Relaxed structures from a DFT study of these cases:
- an O vacancy near the interface of amorphous Al2O3 on amorphous SiO2
- an O vacancy with added 2 H near the interface of amorphous Al2O3 on amorphous SiO2

They can include metastable forms and reference structures, such as a clean host or a free molecule. Learned potentials proposed many of the starting structures, and made any amorphous part.

A periodic cell (Al52H2O147Si35), relaxed in r2SCAN:
236
Lattice="11 0 0 0 11 0 0 0 24.3453" pbc="T T T"
Al 2.409 8.418 0.023
Al 5.38 1.003 0.131
Al 2.533 2.92 0.135
O 2.904 6.349 0.175
Si 7.156 7.413 0.238
O 4.217 8.703 0.342
O 1.08 1.963 0.365
Si 8.93 5.15 0.399
O 4.097 2.157 0.509
Al 6.033 4.808 0.579
O 2.41 10.3 0.585
Al 0.909 0.226 0.751
Al 10.549 2.81 0.845
O 7.687 4.348 1.137
O 9.475 1.54 1.187
O 6.097 6.539 1.167
Al 9.878 7.764 1.21
O 8.12 8.307 1.237
O 9.583 6.038 1.63
Al 3.869 10.013 1.596
O 5.173 0.195 1.738
O 1.894 8.004 1.677
O 2.678 3.722 1.758
Al 2.417 6.322 1.912
O 5.473 4.1 2.073
Al 4.202 2.948 2.181
O 10.957 3.546 2.399
O 0.647 10.88 2.501
Al 8.546 1.266 2.578
O 10.545 8.54 2.576
Al 7.444 9.093 2.824
O 7.53 10.836 2.786
O 1.225 5.547 2.941
Al 5.47 6.781 2.903
O 5.83 8.471 2.931
Al 1.286 9.204 2.852
Al 7.169 4.107 2.995
Al 10.352 5.15 2.98
O 7.123 2.272 3.101
Al 1.561 3.696 3.187
O 3.724 6.443 3.157
O 3.093 9.892 3.162
Al 5.965 0.866 3.264
O 4.453 1.995 3.638
O 8.798 4.378 3.69
Al 0.365 0.896 3.922
O 1.71 2.007 3.877
O 6.404 5.615 3.915
O 9.634 1.353 3.982
O 8.418 8.38 4.079
O 10.193 6.273 4.309
Al 10.232 8.001 4.308
O 2.805 4.084 4.433
O 1.008 8.566 4.487
Al 3.885 10.316 4.665
O 5.58 10.833 4.686
Al 3.064 5.777 4.752
Al 3.194 2.359 5.003
Al 9.167 5.194 5.342
Al 9.44 2.365 5.43
O 10.937 3.26 5.441
O 0.304 10.91 5.454
O 3.033 0.555 5.609
O 3.58 8.824 5.579
Al 6.253 5.937 5.743
O 4.429 5.756 5.813
Al 7.941 8.207 5.799
Al 1.894 8.35 5.947
O 8.04 6.38 6.025
O 8.437 3.661 6.085
O 2.013 6.606 6.075
O 6.148 7.741 6.106
O 8.02 10.035 6.106
Al 6.546 0.028 6.227
O 9.9 8.352 6.154
Al 9.749 10.423 6.41
Al 1.639 0.169 6.602
O 6.662 1.672 6.577
O 3.557 2.977 6.708
O 10.376 5.477 6.689
O 9.535 1.224 6.758
Al 4.761 8.515 6.821
Al 0.017 3.913 7.041
O 6.103 4.576 6.98
Al 7.161 3.183 7.184
Al 4.349 4.58 7.268
O 1.741 9.521 7.347
O 5.648 9.979 7.277
Al 9.897 6.889 7.606
O 1.307 1.451 7.738
O 1.579 4.247 7.705
Al 1.879 5.965 7.779
O 10.172 10.444 8.157
Al 10.534 1.304 8.338
Al 2.545 2.834 8.3
O 3.56 5.928 8.311
O 10.194 3.108 8.422
O 0.54 6.981 8.447
O 8.776 8.078 8.438
O 4.034 8.671 8.47
O 8.924 5.716 8.794
O 7.44 3.48 8.943
H 7.394 10.169 8.948
O 4.168 3.703 9.03
Al 2.488 9.353 9.005
Al 5.706 9.419 8.981
Al 8.941 9.665 9.114
H 5.828 1.892 9.243
Al 9.046 4.058 9.389
Al 7.85 6.944 9.424
O 6.314 7.853 9.619
Al 5.845 3.547 9.831
O 5.176 10.776 9.877
O 1.929 2.675 9.992
O 2.487 10.819 9.996
Al 3.754 5.316 10.107
O 10.78 0.972 10.173
O 1.794 5.413 10.223
Al 0.746 6.859 10.236
O 1.969 8.19 10.305
O 5.649 5.252 10.378
Al 6.361 1.036 10.575
O 8.119 1.116 10.564
Al 1.556 1.177 10.848
O 9.335 9.852 10.771
O 9.594 4.084 11.025
Si 9.474 0.418 11.089
O 4.051 6.844 11.13
O 10.358 7.303 11.126
O 7.845 6.699 11.157
Al 5.916 6.889 11.229
Al 4.02 10.73 11.231
Al 1.57 3.906 11.329
O 5.963 2.676 11.408
Si 2.959 7.925 11.652
O 3.335 4.12 11.798
O 3.675 9.259 12.036
O 5.686 0.195 12.053
O 3.035 0.913 12.132
Si 9.118 7.135 12.136
O 0.863 2.264 12.214
O 9.831 0.737 12.625
Si 9.162 4.37 12.557
O 0.864 4.878 12.623
O 7.562 4.208 12.722
O 1.952 7.29 12.72
O 6.061 7.787 12.741
Si 6.41 3.148 12.923
O 9.4 5.869 13.088
O 8.609 8.331 13.097
Si 10.656 1.97 13.3
Si 3.624 4.027 13.414
O 9.782 3.277 13.544
Si 6.055 0.368 13.617
O 5.215 3.95 13.65
Si 1.552 5.951 13.58
O 6.843 1.795 13.726
Si 3.188 1.082 13.77
Si 7.106 8.472 13.752
O 3.001 2.663 14.061
O 6.869 10.072 14.073
O 2.944 5.297 14.157
O 4.613 0.554 14.327
O 2.104 0.145 14.499
O 0.577 6.471 14.735
O 0 1.527 14.803
O 7.071 7.778 15.217
Si 0.998 0.563 15.603
Si 10.924 6.53 16.192
O 0.271 10.285 16.217
O 9.768 5.417 16.437
O 10.249 7.974 16.495
O 1.713 1.362 16.785
Si 6.861 7.869 16.809
O 1.125 6.304 17.236
O 5.371 7.353 17.181
Si 10.653 9.297 17.327
O 7.099 9.438 17.282
O 7.752 6.726 17.536
O 8.145 1.197 17.614
O 1.722 3.782 17.649
Si 8.806 5.529 17.748
O 3.19 8.38 17.926
O 8.159 4.027 17.964
Si 1.834 2.251 18.1
O 9.435 9.991 18.107
Si 7.952 10.599 18.084
Si 1.857 5.279 18.223
O 3.41 5.742 18.245
Si 4.213 7.162 18.259
O 0.673 8.91 18.506
Si 7.989 2.531 18.596
O 3.277 1.983 18.79
O 9.721 6.088 18.974
Si 2.178 8.994 19.02
O 0.724 1.788 19.212
O 6.503 2.292 19.234
O 2.543 10.525 19.288
O 7.251 10.766 19.549
O 1.106 5.274 19.671
O 4.746 7.291 19.807
Si 3.299 0.801 19.899
O 9.037 2.447 19.855
Si 6.307 0.953 20.148
O 4.8 0.41 20.211
Si 10.665 5.769 20.254
O 2.361 8.102 20.358
Si 0.792 1.436 20.81
Si 3.709 7.52 21.041
O 9.739 4.728 21.063
O 2.385 1.293 21.171
Si 9.562 3.163 21.227
O 0.007 0.112 21.277
O 10.989 6.872 21.356
O 0.04 2.612 21.618
O 6.617 1.327 21.661
O 3.428 6.189 21.9
O 4.339 8.63 22.033
O 9.921 9.001 22.135
O 8.512 2.901 22.425
Si 10.132 10.541 22.534
Si 0.023 7.894 22.593
O 8.717 0.292 22.711
Si 7.714 1.546 22.81
O 1.534 8.378 22.906
O 2.52 4.072 23.234
Si 3.464 5.366 23.288
Si 5.084 9.149 23.336
O 5.152 10.721 23.37
O 6.498 8.365 23.498
O 4.99 4.902 23.599
O 8.03 6.226 23.868
O 10.513 7.36 24.033
O 10.859 10.535 23.96
O 6.897 1.751 24.185
O 10.04 4.168 24.209

A periodic cell (Al52H2O147Si35), relaxed in r2SCAN:
236
Lattice="11 0 0 0 11 0 0 0 24.3453" pbc="T T T"
Al 2.439 8.392 0.042
Al 2.552 2.899 0.149
Al 5.39 0.964 0.17
O 2.909 6.324 0.193
Si 7.168 7.383 0.236
O 1.103 1.936 0.373
Si 8.936 5.119 0.407
O 4.251 8.652 0.364
O 4.114 2.131 0.529
Al 6.035 4.785 0.586
O 2.473 10.264 0.608
Al 0.976 0.191 0.742
Al 10.561 2.777 0.837
O 7.687 4.318 1.139
O 9.46 1.526 1.162
O 6.113 6.514 1.177
Al 9.883 7.738 1.234
O 8.125 8.29 1.232
O 9.584 6.01 1.639
O 1.917 7.984 1.695
Al 3.919 9.938 1.653
O 5.182 0.166 1.78
O 2.69 3.697 1.772
Al 2.423 6.297 1.929
O 5.475 4.081 2.084
Al 4.211 2.918 2.202
O 10.964 3.515 2.392
O 0.681 10.844 2.481
Al 8.534 1.249 2.554
O 10.563 8.513 2.597
Al 7.439 9.073 2.814
O 7.532 10.815 2.798
O 1.223 5.52 2.941
Al 5.47 6.766 2.91
O 5.809 8.469 2.907
Al 1.308 9.172 2.88
Al 7.161 4.087 3.002
Al 10.355 5.113 2.985
O 7.119 2.248 3.122
Al 1.561 3.675 3.193
O 3.725 6.423 3.179
O 3.118 9.843 3.215
Al 5.971 0.833 3.317
O 4.459 1.968 3.662
O 8.793 4.348 3.683
Al 0.368 0.872 3.878
O 9.647 1.35 3.936
O 1.703 1.99 3.889
O 6.402 5.606 3.927
O 8.409 8.322 4.045
O 10.199 6.236 4.313
Al 10.241 7.961 4.316
O 2.804 4.06 4.436
O 1.038 8.515 4.51
Al 3.907 10.281 4.721
Al 3.064 5.747 4.777
O 5.597 10.809 4.762
Al 3.191 2.329 5.009
Al 9.154 5.172 5.336
Al 9.425 2.383 5.363
O 10.885 3.34 5.38
O 0.307 10.885 5.389
O 3.025 0.53 5.625
O 3.649 8.812 5.683
O 4.435 5.711 5.823
Al 6.247 5.942 5.761
Al 7.925 8.211 5.767
O 8.374 3.633 6.049
O 8.034 6.381 6.009
Al 1.949 8.318 5.963
O 8.05 10.044 6.003
O 2.025 6.576 6.115
O 6.14 7.742 6.128
O 9.872 8.324 6.136
Al 6.59 0.007 6.317
Al 9.768 10.433 6.344
Al 1.6 0.142 6.586
O 6.549 1.66 6.646
O 9.531 1.228 6.682
O 3.551 2.968 6.698
O 10.313 5.473 6.717
Al 0.002 3.925 7.006
O 6.115 4.602 7.037
Al 4.825 8.546 6.968
Al 7.117 3.165 7.163
Al 4.349 4.561 7.273
O 1.742 9.5 7.322
O 5.826 9.924 7.448
Al 9.809 6.921 7.564
O 1.285 1.482 7.673
O 1.562 4.238 7.676
Al 1.839 5.953 7.836
O 10.385 10.437 8.037
Al 10.512 1.314 8.265
Al 2.522 2.811 8.255
O 10.121 3.12 8.345
O 3.543 5.884 8.344
O 0.449 6.984 8.428
O 8.719 8.176 8.427
H 7.977 10.944 8.523
O 3.987 8.818 8.569
O 8.743 5.744 8.744
O 7.356 3.325 8.97
O 4.229 3.618 8.998
Al 2.38 9.403 9.01
Al 9.025 9.817 8.986
Al 5.622 9.557 9.187
Al 8.978 4.077 9.312
Al 7.763 7.052 9.386
O 6.164 7.817 9.555
O 4.995 0.186 9.721
Al 5.821 3.642 9.848
O 1.872 2.728 9.938
O 2.342 10.886 9.969
O 10.713 1.053 10.123
Al 3.686 5.309 10.136
O 1.708 5.453 10.154
Al 0.636 6.885 10.207
H 6.92 9.992 10.212
O 1.856 8.209 10.277
O 5.576 5.254 10.446
Al 6.487 0.647 10.675
O 9.416 9.87 10.667
Al 1.46 1.254 10.808
O 8.134 1.165 10.909
O 9.692 4.157 10.898
Si 9.526 0.396 11.125
O 7.76 6.765 11.116
O 3.966 6.85 11.111
Al 3.898 10.883 11.114
O 5.845 2.437 11.158
Al 5.838 6.927 11.206
O 10.294 7.277 11.174
Al 1.448 3.967 11.268
Si 2.896 7.971 11.585
O 3.246 4.148 11.7
O 3.668 9.314 11.786
O 5.558 0.027 12.057
O 2.943 0.97 12.117
Si 9.022 7.107 12.133
O 0.819 2.372 12.169
O 7.5 4.026 12.295
Si 9.091 4.314 12.395
O 10.067 0.603 12.637
O 0.833 4.975 12.589
Si 6.347 3 12.657
O 1.955 7.397 12.747
O 5.981 7.768 12.757
O 9.209 5.783 13.042
O 8.539 8.303 13.108
Si 10.659 1.983 13.278
Si 3.602 4.04 13.303
O 9.634 3.196 13.399
O 5.206 3.88 13.391
Si 1.565 6.016 13.549
Si 5.952 0.296 13.598
O 6.763 1.718 13.566
Si 3.122 1.123 13.749
Si 7.037 8.439 13.768
O 2.976 2.713 14.02
O 2.982 5.336 14.055
O 6.789 10.037 14.108
O 4.534 0.568 14.32
O 2.022 0.202 14.475
O 0.597 6.471 14.739
O 0.008 1.688 14.819
O 7.028 7.742 15.229
Si 0.942 0.635 15.602
Si 10.944 6.543 16.197
O 0.156 10.376 16.184
O 9.79 5.43 16.449
O 10.277 7.996 16.473
O 1.709 1.36 16.799
Si 6.858 7.851 16.827
O 5.382 7.32 17.22
O 1.137 6.318 17.253
Si 10.643 9.332 17.304
O 7.093 9.427 17.282
O 7.773 6.723 17.542
O 8.151 1.185 17.628
O 1.719 3.786 17.647
Si 8.826 5.526 17.76
O 3.212 8.378 17.937
O 8.187 4.018 17.974
Si 1.835 2.259 18.11
O 9.42 9.963 18.13
Si 7.943 10.586 18.095
Si 1.855 5.279 18.237
O 3.409 5.734 18.27
Si 4.216 7.151 18.291
O 0.705 8.968 18.45
Si 8.004 2.523 18.611
O 3.279 1.994 18.798
O 9.731 6.089 18.992
Si 2.192 9.008 19.015
O 0.726 1.798 19.221
O 6.518 2.292 19.253
O 2.569 10.532 19.298
O 7.237 10.754 19.554
O 1.103 5.257 19.683
O 4.734 7.285 19.84
Si 3.306 0.816 19.912
O 9.046 2.43 19.873
O 4.804 0.432 20.236
Si 6.317 0.952 20.168
Si 10.666 5.755 20.275
O 2.345 8.107 20.355
Si 0.793 1.438 20.818
O 9.727 4.715 21.072
Si 3.683 7.519 21.062
O 2.386 1.301 21.18
Si 9.56 3.15 21.248
O 0.009 0.108 21.265
O 0.001 6.844 21.387
O 0.042 2.607 21.636
O 6.64 1.302 21.681
O 3.406 6.183 21.915
O 4.319 8.624 22.056
O 9.951 8.988 22.14
O 8.515 2.88 22.448
Si 10.158 10.53 22.536
Si 0.042 7.878 22.616
O 8.74 0.271 22.735
Si 7.728 1.518 22.839
O 1.558 8.35 22.926
O 2.533 4.048 23.245
Si 3.465 5.349 23.298
Si 5.098 9.117 23.352
O 5.184 10.687 23.4
O 6.507 8.32 23.483
O 4.996 4.894 23.602
O 8.045 6.197 23.871
O 10.915 10.531 23.944
O 10.524 7.358 24.056
O 6.904 1.716 24.21
O 10.052 4.146 24.214

A periodic cell (Al52H2O147Si35), relaxed in r2SCAN:
236
Lattice="11 0 0 0 11 0 0 0 24.3453" pbc="T T T"
Al 5.412 1.055 0.06
Al 2.498 2.856 0.061
O 3.823 9.006 0.222
O 0.925 2.066 0.252
O 3.028 6.148 0.334
Si 7.019 7.496 0.267
O 4.152 2.223 0.416
Si 8.782 5.236 0.387
Al 5.9 4.882 0.616
Al 10.492 2.93 0.839
O 2.24 10.811 0.789
Al 0.52 0.512 1.097
O 7.566 4.422 1.143
O 5.991 6.6 1.205
Al 9.839 7.809 1.179
O 8.067 8.355 1.215
O 9.738 1.426 1.356
O 9.475 6.091 1.616
O 1.735 8.271 1.553
Al 3.717 10.231 1.577
O 5.157 0.25 1.677
O 2.602 3.541 1.714
Al 2.349 6.604 1.847
Al 4.17 2.923 2.122
O 5.373 4.157 2.115
O 10.882 3.603 2.422
Al 8.558 1.23 2.637
O 10.463 8.59 2.578
O 7.502 10.83 2.734
O 0.496 0.037 2.816
O 1.174 5.633 2.753
Al 7.439 9.09 2.836
Al 10.297 5.219 2.933
Al 5.405 6.84 2.944
Al 1.187 9.376 2.914
O 7.102 2.285 2.954
Al 7.097 4.136 2.982
O 5.826 8.504 2.988
Al 1.56 3.791 3.093
Al 5.952 0.885 3.198
O 3.634 6.629 3.175
O 3.051 9.95 3.167
O 4.429 1.997 3.603
O 8.718 4.407 3.697
O 1.655 2.138 3.921
O 6.354 5.653 3.945
O 8.391 8.338 4.09
O 9.379 1.255 4.171
Al 0.19 1.218 4.283
O 10.178 6.255 4.314
Al 10.214 7.991 4.295
O 2.788 4.18 4.357
O 0.981 8.582 4.482
Al 3.881 10.356 4.64
O 5.585 10.861 4.644
Al 3.086 5.843 4.718
Al 3.154 2.412 4.946
Al 9.117 5.133 5.333
O 10.76 2.735 5.55
O 3.023 0.58 5.585
O 3.61 8.85 5.561
O 0.269 10.918 5.59
Al 8.996 2.104 5.708
O 4.431 5.756 5.805
Al 6.243 5.934 5.785
Al 7.955 8.172 5.814
Al 1.917 8.354 5.908
O 1.998 6.611 6.004
Al 6.647 0.007 6.099
O 7.118 1.675 6.138
O 8.061 6.357 6.082
O 8.07 9.963 6.121
O 6.166 7.737 6.172
O 9.914 8.281 6.156
O 8.445 3.7 6.272
Al 9.804 10.297 6.529
Al 1.677 0.145 6.617
O 3.544 2.991 6.647
O 10.427 5.339 6.603
Al 4.795 8.598 6.809
O 9.436 1.031 7.047
Al 10.947 3.714 6.97
O 6.072 4.579 7.06
Al 4.288 4.585 7.235
O 5.704 10.078 7.233
Al 7.057 3.099 7.283
O 1.802 9.485 7.33
Al 9.861 6.778 7.512
O 1.52 4.165 7.603
Al 1.776 5.894 7.655
O 1.359 1.377 7.799
H 5.809 2.292 8.285
Al 2.508 2.817 8.282
O 3.444 5.912 8.261
O 10.329 10.251 8.262
Al 10.599 1.19 8.425
O 0.486 6.924 8.369
O 8.762 8.009 8.401
O 10.267 2.998 8.457
O 4.114 8.761 8.478
O 8.959 5.656 8.762
Al 5.79 9.494 8.939
O 7.56 3.427 9.04
O 4.063 3.7 9.006
Al 2.515 9.348 8.981
H 7.494 10.16 9
Al 9.04 9.534 9.171
Al 9.17 4.012 9.38
Al 7.828 6.866 9.359
Al 5.835 3.579 9.593
O 6.336 7.883 9.581
O 5.283 10.964 9.756
O 1.872 2.67 9.983
O 2.562 10.83 9.959
Al 3.67 5.27 10.056
Al 0.7 6.838 10.145
O 10.857 0.857 10.25
O 1.72 5.396 10.207
O 1.936 8.171 10.235
O 5.628 5.24 10.25
Al 6.533 0.864 10.661
O 8.24 1.08 10.678
O 9.344 9.763 10.842
Al 1.622 1.173 10.862
O 9.954 4.079 10.956
O 5.896 2.501 11.088
O 7.824 6.635 11.097
O 4.025 6.803 11.055
Al 5.883 6.878 11.131
O 10.344 7.239 11.108
Al 4.07 10.747 11.122
Si 9.575 0.309 11.178
Al 1.459 3.913 11.293
Si 2.951 7.906 11.565
O 3.296 4.117 11.688
O 3.714 9.241 11.86
O 5.754 10.994 12.008
O 3.136 0.919 12.093
Si 9.09 7.044 12.094
O 7.682 3.979 12.209
O 0.921 2.221 12.256
Si 9.269 4.272 12.421
Si 6.451 3.063 12.583
O 6.04 7.784 12.642
O 9.958 0.609 12.712
O 0.908 4.848 12.693
O 1.983 7.307 12.688
O 9.335 5.755 13.035
O 8.595 8.223 13.082
Si 10.719 1.917 13.334
O 5.337 3.969 13.308
Si 3.713 4.051 13.263
O 6.861 1.747 13.463
O 9.749 3.176 13.475
Si 6.109 0.29 13.56
Si 1.646 5.956 13.562
Si 3.28 1.113 13.729
Si 7.082 8.4 13.696
O 3.172 2.7 14.005
O 3.094 5.33 14.048
O 6.928 10.015 14.062
O 4.692 0.534 14.283
O 2.175 0.221 14.476
O 0.703 6.463 14.751
O 0.083 1.6 14.865
O 6.956 7.65 15.123
Si 1.075 0.579 15.61
O 0.324 10.262 16.107
Si 0.016 6.481 16.194
O 9.842 5.372 16.383
O 10.371 7.932 16.516
Si 6.866 7.789 16.726
O 1.78 1.288 16.853
O 7.177 9.373 17.069
O 5.411 7.305 17.237
O 1.185 6.207 17.257
Si 10.737 9.31 17.269
O 7.805 6.667 17.415
O 8.141 1.164 17.534
Si 8.841 5.463 17.667
O 1.756 3.689 17.805
O 8.158 3.972 17.874
O 3.232 8.346 17.946
Si 7.968 10.535 17.918
O 9.473 9.988 17.99
Si 1.921 2.145 18.194
Si 1.904 5.221 18.289
O 3.455 5.688 18.277
Si 4.242 7.121 18.309
Si 8.08 2.482 18.55
O 0.768 9.078 18.477
O 3.391 1.897 18.834
O 9.727 6.006 18.919
Si 2.251 8.992 19.055
O 0.859 1.592 19.314
O 7.173 10.586 19.325
O 6.711 2.205 19.401
O 2.769 10.445 19.481
O 9.259 2.466 19.684
O 1.132 5.307 19.721
O 4.735 7.249 19.862
Si 3.446 0.795 20.025
Si 6.494 0.783 20.176
Si 10.659 5.78 20.225
O 2.314 8.002 20.331
O 4.944 0.519 20.432
Si 0.936 1.396 20.939
Si 9.627 3.142 21.126
O 9.8 4.716 21.068
Si 3.67 7.508 21.079
O 2.535 1.353 21.272
O 10.844 6.981 21.261
O 0.311 0.058 21.591
O 7.151 0.717 21.623
O 0.07 2.577 21.604
O 4.271 8.728 21.947
O 3.392 6.231 21.994
O 8.454 2.87 22.2
O 9.852 9.091 22.271
Si 10.94 7.893 22.572
Si 7.903 1.478 22.807
Si 10.341 10.527 22.779
O 1.437 8.448 22.858
O 9.181 0.557 23.145
O 2.528 4.036 23.182
Si 3.467 5.335 23.345
Si 4.864 9.272 23.314
O 5.055 10.841 23.269
O 5.025 4.869 23.527
O 6.252 8.469 23.631
O 7.894 6.322 23.865
O 10.451 7.301 23.999
O 6.97 1.724 24.09
O 9.823 4.178 24.19
O 0.068 10.248 24.245
Al 1.883 9.197 24.343

A periodic cell (Al52H2O147Si35, charge +2), relaxed in r2SCAN:
236
Lattice="11 0 0 0 11 0 0 0 24.3453" pbc="T T T"
Al 2.409 8.373 0.008
Al 5.386 0.99 0.105
Al 2.54 2.902 0.118
O 2.901 6.331 0.163
Si 7.163 7.405 0.217
O 4.212 8.689 0.329
O 1.09 1.949 0.371
Si 8.951 5.149 0.402
O 4.11 2.151 0.501
Al 6.053 4.8 0.56
O 2.381 10.27 0.583
Al 0.887 0.21 0.728
Al 10.567 2.809 0.838
O 7.706 4.342 1.147
O 9.505 1.532 1.191
O 6.109 6.532 1.157
Al 9.891 7.749 1.184
O 8.131 8.296 1.222
Al 3.851 10.008 1.559
O 5.164 0.177 1.72
O 9.589 6.03 1.654
O 1.891 7.97 1.672
O 2.684 3.716 1.756
Al 2.425 6.293 1.896
O 5.488 4.103 2.068
Al 4.218 2.945 2.156
O 10.969 3.552 2.404
O 0.64 10.864 2.491
Al 8.542 1.255 2.552
O 10.548 8.519 2.562
Al 7.456 9.081 2.789
Al 1.287 9.19 2.82
O 7.528 10.826 2.77
Al 5.481 6.762 2.877
Al 7.176 4.095 2.978
Al 10.365 5.144 2.998
O 1.262 5.543 3.006
O 5.857 8.443 2.968
O 7.125 2.259 3.106
O 3.738 6.427 3.138
O 3.094 9.867 3.147
Al 5.963 0.847 3.223
Al 1.574 3.679 3.182
O 4.451 1.983 3.621
O 8.801 4.347 3.725
Al 0.348 0.882 3.891
O 1.689 1.998 3.908
O 6.412 5.611 3.927
O 9.62 1.341 3.978
O 8.434 8.405 4.077
O 10.19 6.267 4.337
Al 10.232 7.997 4.283
O 2.814 4.059 4.445
O 0.995 8.585 4.482
Al 3.884 10.306 4.633
Al 3.034 5.768 4.699
O 5.578 10.816 4.66
Al 3.204 2.346 4.978
Al 9.142 5.195 5.343
Al 9.415 2.39 5.388
O 10.896 3.298 5.449
O 0.29 10.916 5.454
O 3.056 0.553 5.609
O 3.58 8.845 5.616
Al 6.229 5.967 5.728
O 4.403 5.755 5.79
Al 7.916 8.224 5.768
Al 1.89 8.357 5.927
O 8.028 6.405 6.026
O 8.396 3.655 6.119
O 1.989 6.612 6.066
O 8.01 10.044 6.118
Al 6.533 0.033 6.169
O 6.134 7.757 6.163
O 9.882 8.357 6.178
Al 9.742 10.433 6.383
Al 1.643 0.177 6.564
O 6.545 1.663 6.582
O 9.512 1.238 6.736
O 3.552 2.99 6.727
O 10.307 5.475 6.747
Al 4.762 8.567 6.86
Al 10.978 3.922 7.046
O 6.09 4.634 7.028
Al 7.055 3.175 7.111
Al 4.324 4.614 7.229
O 1.723 9.535 7.347
O 5.667 10.029 7.292
Al 9.834 6.948 7.551
O 1.295 1.456 7.721
O 1.54 4.258 7.715
Al 1.823 5.982 7.748
O 10.148 10.468 8.164
Al 10.534 1.306 8.278
Al 2.518 2.841 8.252
O 3.521 5.946 8.299
O 10.144 3.099 8.44
O 0.476 6.991 8.44
O 8.725 8.095 8.472
O 4.047 8.804 8.54
O 8.711 5.69 8.786
O 7.281 3.247 8.944
O 4.236 3.717 9.05
Al 2.454 9.409 8.993
Al 5.677 9.607 8.995
H 7.419 10.413 9.014
Al 8.903 9.694 9.086
Al 8.893 4.035 9.266
Al 7.739 6.993 9.428
O 6.3 8.072 9.708
O 5.263 0.133 9.818
Al 5.825 3.768 9.855
O 1.945 2.726 9.961
O 2.543 10.892 9.967
Al 3.715 5.413 10.082
O 10.852 0.934 10.178
O 1.787 5.472 10.208
Al 0.713 6.91 10.212
O 1.918 8.256 10.29
O 5.674 5.415 10.36
Al 6.494 0.962 10.809
Al 1.625 1.242 10.842
O 8.291 1.316 10.843
O 9.187 9.917 10.777
H 8.542 2.306 10.941
O 9.195 3.789 10.97
O 4.022 6.905 11.129
O 10.315 7.344 11.098
Si 9.689 0.354 11.184
O 7.786 6.767 11.163
Al 4.029 10.817 11.172
O 5.984 2.636 11.283
Al 1.599 3.961 11.297
Al 5.881 7.052 11.279
Si 2.918 7.988 11.633
O 3.342 4.153 11.781
O 3.696 9.318 11.925
O 5.753 0.038 12.092
O 3.089 0.982 12.116
Si 9.088 7.133 12.118
O 0.886 2.329 12.179
Si 9.02 4.294 12.526
O 0.84 4.919 12.563
O 10.072 0.623 12.7
O 1.924 7.349 12.707
O 7.431 4.222 12.785
O 6.042 7.851 12.822
Si 6.325 3.113 12.915
O 9.384 5.783 12.944
O 8.618 8.29 13.139
Si 10.752 1.993 13.335
O 9.689 3.176 13.438
Si 3.54 4.036 13.417
O 6.828 1.745 13.622
O 5.125 3.859 13.636
Si 1.497 5.996 13.557
Si 6.048 0.299 13.683
Si 3.162 1.1 13.778
Si 7.132 8.451 13.846
O 2.917 2.674 14.058
O 2.888 5.326 14.129
O 6.908 10.063 14.178
O 4.598 0.576 14.318
O 2.061 0.146 14.444
O 0.492 6.483 14.687
O 0.103 1.677 14.853
O 7.12 7.74 15.279
Si 1.016 0.583 15.629
Si 10.892 6.529 16.186
O 0.19 10.343 16.176
O 9.714 5.437 16.408
O 10.26 7.991 16.477
O 1.822 1.293 16.798
Si 6.863 7.847 16.88
O 1.119 6.241 17.176
O 5.366 7.314 17.165
Si 10.643 9.319 17.314
O 7.079 9.422 17.325
O 8.129 1.177 17.62
O 1.706 3.724 17.624
O 7.748 6.714 17.612
Si 8.801 5.505 17.765
O 3.176 8.323 17.889
O 8.164 4 17.959
Si 1.863 2.209 18.119
O 9.425 9.975 18.116
Si 7.943 10.588 18.122
Si 1.853 5.23 18.186
O 3.407 5.688 18.186
Si 4.199 7.111 18.238
O 0.697 8.946 18.457
Si 7.985 2.512 18.61
O 3.294 1.988 18.841
O 9.757 6.044 18.96
Si 2.199 8.982 18.989
O 0.732 1.713 19.193
O 6.499 2.282 19.247
O 2.611 10.503 19.233
O 1.13 5.244 19.643
O 7.265 10.767 19.591
O 4.725 7.244 19.784
Si 3.318 0.771 19.917
O 9.038 2.423 19.863
Si 6.313 0.955 20.182
Si 10.693 5.729 20.247
O 4.815 0.393 20.253
O 2.358 8.1 20.336
Si 0.784 1.369 20.799
Si 3.698 7.5 21.021
O 9.767 4.693 21.063
O 2.369 1.206 21.18
Si 9.585 3.129 21.232
O 10.968 0.063 21.262
O 0.015 6.842 21.338
O 0.064 2.569 21.599
O 6.613 1.361 21.689
O 3.414 6.175 21.889
O 4.343 8.604 22.013
O 9.9 8.945 22.149
O 8.565 2.86 22.457
Si 10.104 10.493 22.526
Si 0.026 7.853 22.581
O 8.685 0.236 22.713
Si 7.73 1.524 22.828
O 1.529 8.36 22.897
O 2.522 4.055 23.225
Si 3.466 5.348 23.27
Si 5.079 9.134 23.314
O 5.136 10.707 23.358
O 6.499 8.36 23.489
O 4.992 4.892 23.596
O 8.038 6.21 23.868
O 10.53 7.296 24.025
O 10.832 10.505 23.955
O 6.92 1.724 24.214
O 10.066 4.173 24.218
